Relaxed surfaces of Hf4C3N (R-3m)

Miller indices refer to the conventional cell with roughly a = 3.2 Å, c = 31.8 Å. A slab's termination, or an adsorbate's site, needn't be the most stable one. Unless it was free, the lattice is the bulk crystal's, which may come from another functional.

A (01-18) slab (12 C, 16 Hf and 4 N atoms), relaxed in r2SCAN:
32
Lattice="3.2662 0 0 0 13.0496 0 0 0 21.9894" pbc="T T F"
C 0 6.465 7.495
C 0 9.788 7.497
C 0 0.05 7.563
N 0 3.226 7.595
Hf 1.633 4.902 7.632
Hf 1.633 8.142 7.596
Hf 1.633 11.4 7.609
Hf 1.633 1.605 7.684
N 1.633 1.62 9.816
C 1.633 4.85 9.814
C 1.633 8.14 9.815
Hf 0 9.755 9.841
C 1.633 11.436 9.832
Hf 0 3.298 9.885
Hf 0 6.529 9.862
Hf 0 12.99 9.859
Hf 1.633 1.664 12.131
Hf 1.633 4.899 12.148
Hf 1.633 8.125 12.127
Hf 1.633 11.356 12.104
C 0 3.218 12.158
C 0 6.514 12.174
C 0 9.804 12.176
N 0 13.034 12.174
Hf 0 -0.001 14.306
C 1.633 1.554 14.426
Hf 0 3.254 14.381
Hf 0 6.512 14.394
Hf 0 9.752 14.358
N 1.633 11.428 14.395
C 1.633 4.866 14.492
C 1.633 8.189 14.495

A (01-18) slab with H added as an adsorbate (24 C, 1 H, 32 Hf and 8 N atoms), relaxed in r2SCAN with the first 32 atoms held:
65
Lattice="6.5325 0 0 0 13.0496 0 0 0 21.9894" pbc="T T F"
C 0 6.465 6.245
C 3.266 6.465 6.245
C 0 9.788 6.247
C 3.266 9.788 6.247
C 0 0.05 6.313
C 3.266 0.05 6.313
N 0 3.226 6.345
N 3.266 3.226 6.345
Hf 1.633 8.142 6.346
Hf 4.899 8.142 6.346
Hf 1.633 1.605 6.434
Hf 4.899 1.605 6.434
Hf 1.633 4.902 6.382
Hf 4.899 4.902 6.382
Hf 1.633 11.4 6.359
Hf 4.899 11.4 6.359
N 1.633 1.62 8.566
N 4.899 1.62 8.566
Hf 0 3.298 8.635
Hf 3.266 3.298 8.635
C 1.633 4.85 8.564
C 4.899 4.85 8.564
Hf 0 6.529 8.612
Hf 3.266 6.529 8.612
C 1.633 8.14 8.565
C 4.899 8.14 8.565
Hf 0 9.755 8.591
Hf 3.266 9.755 8.591
C 1.633 11.436 8.582
C 4.899 11.436 8.582
Hf 0 12.99 8.609
Hf 3.266 12.99 8.609
Hf 4.899 1.646 10.863
Hf 1.633 1.653 10.877
C 0.003 3.219 10.917
C 3.263 3.219 10.917
Hf 1.633 4.899 10.902
Hf 4.899 4.892 10.895
C 0.001 6.513 10.928
C 3.265 6.513 10.928
Hf 1.633 8.134 10.871
Hf 4.899 8.141 10.862
C 0.001 9.803 10.922
C 3.266 9.803 10.922
Hf 1.633 11.36 10.851
Hf 4.899 11.36 10.851
N 3.267 13.03 10.918
N 6.532 13.03 10.918
Hf 0.001 13.036 13.05
Hf 3.265 13.036 13.05
Hf 3.298 3.21 13.116
Hf 6.501 3.21 13.116
Hf 3.298 6.545 13.12
Hf 6.501 6.545 13.12
Hf 0.003 9.761 13.1
Hf 3.263 9.761 13.1
N 1.633 11.421 13.146
C 1.633 1.544 13.176
C 4.899 1.55 13.187
C 4.899 4.862 13.241
C 1.633 8.19 13.25
C 4.899 8.181 13.23
N 4.899 11.421 13.151
C 1.633 4.85 13.289
H 1.633 5.205 14.357

A (01-18) slab with H added as an adsorbate (24 C, 1 H, 32 Hf and 8 N atoms), relaxed in r2SCAN with the first 32 atoms held:
65
Lattice="6.5325 0 0 0 13.0496 0 0 0 21.9894" pbc="T T F"
C 0 6.465 6.245
C 3.266 6.465 6.245
C 0 9.788 6.247
C 3.266 9.788 6.247
C 0 0.05 6.313
C 3.266 0.05 6.313
N 0 3.226 6.345
N 3.266 3.226 6.345
Hf 1.633 8.142 6.346
Hf 4.899 8.142 6.346
Hf 1.633 1.605 6.434
Hf 4.899 1.605 6.434
Hf 1.633 4.902 6.382
Hf 4.899 4.902 6.382
Hf 1.633 11.4 6.359
Hf 4.899 11.4 6.359
N 1.633 1.62 8.566
N 4.899 1.62 8.566
Hf 0 3.298 8.635
Hf 3.266 3.298 8.635
C 1.633 4.85 8.564
C 4.899 4.85 8.564
Hf 0 6.529 8.612
Hf 3.266 6.529 8.612
C 1.633 8.14 8.565
C 4.899 8.14 8.565
Hf 0 9.755 8.591
Hf 3.266 9.755 8.591
C 1.633 11.436 8.582
C 4.899 11.436 8.582
Hf 0 12.99 8.609
Hf 3.266 12.99 8.609
N 0 13.04 10.849
Hf 1.611 1.638 10.913
Hf 4.921 1.638 10.913
C 0 3.214 10.913
C 3.266 3.21 10.901
Hf 1.632 4.897 10.898
Hf 4.9 4.897 10.898
C 0 6.517 10.919
C 3.266 6.518 10.92
Hf 1.632 8.131 10.876
Hf 4.9 8.131 10.876
C 0 9.812 10.928
C 3.266 9.814 10.918
Hf 1.615 11.382 10.875
Hf 4.917 11.382 10.875
N 3.266 13.039 10.931
Hf 3.266 0.001 13.077
Hf 0 3.266 13.139
Hf 3.266 3.255 13.136
Hf 0 6.52 13.143
Hf 3.266 6.519 13.138
Hf 0 9.76 13.118
Hf 3.266 9.766 13.102
N 1.649 11.426 13.116
N 4.884 11.426 13.116
C 1.641 1.564 13.176
C 4.892 1.564 13.176
C 1.634 4.868 13.238
C 4.899 4.868 13.238
C 1.632 8.191 13.241
C 4.901 8.191 13.241
Hf 0 13.043 13.376
H 0 12.75 15.226

A (01-18) slab with N added as an adsorbate (24 C, 32 Hf and 9 N atoms), relaxed in r2SCAN with the first 32 atoms held:
65
Lattice="6.5325 0 0 0 13.0496 0 0 0 21.9894" pbc="T T F"
C 0 6.465 6.245
C 3.266 6.465 6.245
C 0 9.788 6.247
C 3.266 9.788 6.247
C 0 0.05 6.313
C 3.266 0.05 6.313
N 0 3.226 6.345
N 3.266 3.226 6.345
Hf 1.633 8.142 6.346
Hf 4.899 8.142 6.346
Hf 1.633 1.605 6.434
Hf 4.899 1.605 6.434
Hf 1.633 4.902 6.382
Hf 4.899 4.902 6.382
Hf 1.633 11.4 6.359
Hf 4.899 11.4 6.359
N 1.633 1.62 8.566
N 4.899 1.62 8.566
Hf 0 3.298 8.635
Hf 3.266 3.298 8.635
C 1.633 4.85 8.564
C 4.899 4.85 8.564
Hf 0 6.529 8.612
Hf 3.266 6.529 8.612
C 1.633 8.14 8.565
C 4.899 8.14 8.565
Hf 0 9.755 8.591
Hf 3.266 9.755 8.591
C 1.633 11.436 8.582
C 4.899 11.436 8.582
Hf 0 12.99 8.609
Hf 3.266 12.99 8.609
Hf 4.9 1.653 10.894
C 3.274 3.226 10.906
C 6.526 3.226 10.906
Hf 1.633 4.906 10.888
Hf 4.9 4.909 10.888
C 0.001 6.517 10.916
C 3.266 6.517 10.916
Hf 1.633 8.131 10.864
Hf 4.9 8.134 10.87
C 0 9.807 10.918
C 3.267 9.807 10.918
Hf 1.633 11.365 10.868
Hf 4.9 11.371 10.866
N 3.284 13.03 10.907
N 6.515 13.03 10.907
Hf 1.634 1.636 10.952
C 1.634 1.586 13.055
Hf 3.3 3.298 13.13
Hf 6.501 3.298 13.13
Hf 0.006 6.527 13.132
Hf 3.262 6.527 13.132
Hf 0.008 9.745 13.098
Hf 3.259 9.745 13.098
N 1.634 11.378 13.109
Hf 3.27 13.037 13.141
Hf 6.53 13.037 13.141
C 4.9 1.558 13.183
C 4.9 4.865 13.217
C 1.634 8.187 13.24
C 4.9 8.187 13.248
N 4.9 11.459 13.15
C 1.634 4.867 13.261
N 1.633 1.021 14.295
